Relaxed surfaces of Zr5C6Hf2BiIn (P3m1)

Miller indices refer to the conventional cell with roughly a = 3.3 Å, c = 23.7 Å. A slab's termination, or an adsorbate's site, needn't be the most stable one. Unless it was free, the lattice is the bulk crystal's, which may come from another functional.

A (0001) slab (1 Bi, 6 C, 2 Hf, 1 In and 5 Zr atoms), relaxed in r2SCAN with the first 9 atoms held:
15
Lattice="3.3493 0 0 -1.6747 2.9006 0 0 0 35.8146" pbc="T T F"
Zr 0 1.934 12.566
C 0 0 13.845
Hf 1.675 0.967 15.201
C 0 1.934 16.492
Zr 0 0 17.854
C 1.675 0.967 19.221
Hf 0 1.934 20.508
C 0 0 21.868
Zr 1.675 0.967 23.147
In 0 1.934 7.423
Zr 0 0 9.919
C 1.675 0.967 11.079
C 0 1.934 24.633
Zr 0 0 25.796
Bi 1.675 0.967 28.337

A (10-13) slab (4 Bi, 24 C, 8 Hf, 4 In and 20 Zr atoms), relaxed in r2SCAN with the first 28 atoms held:
60
Lattice="3.3493 0 0 1.6747 25.2249 0 0 0 28.6924" pbc="T T F"
Zr 3.349 15.925 12.05
Hf 1.675 24.381 12.067
C 1.675 14.194 12.444
C 3.349 22.839 12.531
Bi 3.349 7.15 12.945
Zr 1.675 4.451 12.983
In 1.675 10.17 13.025
Zr 3.349 12.774 12.952
Zr 1.675 21.222 12.967
C 3.349 19.611 13.404
C 3.349 3.028 13.49
Zr 1.675 1.299 13.885
Hf 1.675 18.065 13.866
C 3.349 16.459 14.306
C 1.675 24.99 14.351
Zr 1.675 14.925 14.772
Hf 3.349 23.38 14.79
C 3.349 13.193 15.166
C 1.675 21.838 15.253
Zr 3.349 3.451 15.706
Bi 1.675 6.149 15.668
In 3.349 9.169 15.747
Zr 1.675 11.773 15.674
Zr 3.349 20.222 15.689
C 1.675 18.61 16.127
C 1.675 2.028 16.213
Zr 3.349 0.299 16.608
Hf 3.349 17.065 16.589
Bi 3.349 8.482 6.387
Zr 1.675 6.105 7.422
C 3.349 4.791 7.997
Zr 1.675 3.139 8.6
C 3.349 1.623 8.944
Hf 1.675 0.095 9.51
Bi 1.675 8.123 9.749
C 1.675 23.749 9.844
Zr 3.349 5.391 10.205
Zr 3.349 22.19 10.353
C 1.675 3.954 10.735
C 1.675 20.553 10.739
Zr 3.349 2.295 11.235
Hf 3.349 19.053 11.258
C 1.675 0.713 11.638
C 1.675 17.428 11.606
C 1.675 15.505 17.017
C 3.349 24.014 17.056
Zr 3.349 13.916 17.432
Hf 1.675 22.394 17.399
C 1.675 12.275 17.899
C 3.349 20.889 17.919
Zr 1.675 19.257 18.304
In 1.675 8.182 18.496
Zr 3.349 10.795 18.474
C 3.349 17.693 18.808
Hf 1.675 16.123 19.148
C 3.349 14.596 19.708
Zr 1.675 13.073 20.047
C 3.349 11.452 20.733
In 3.349 7.565 20.967
Zr 1.675 10.133 21.169
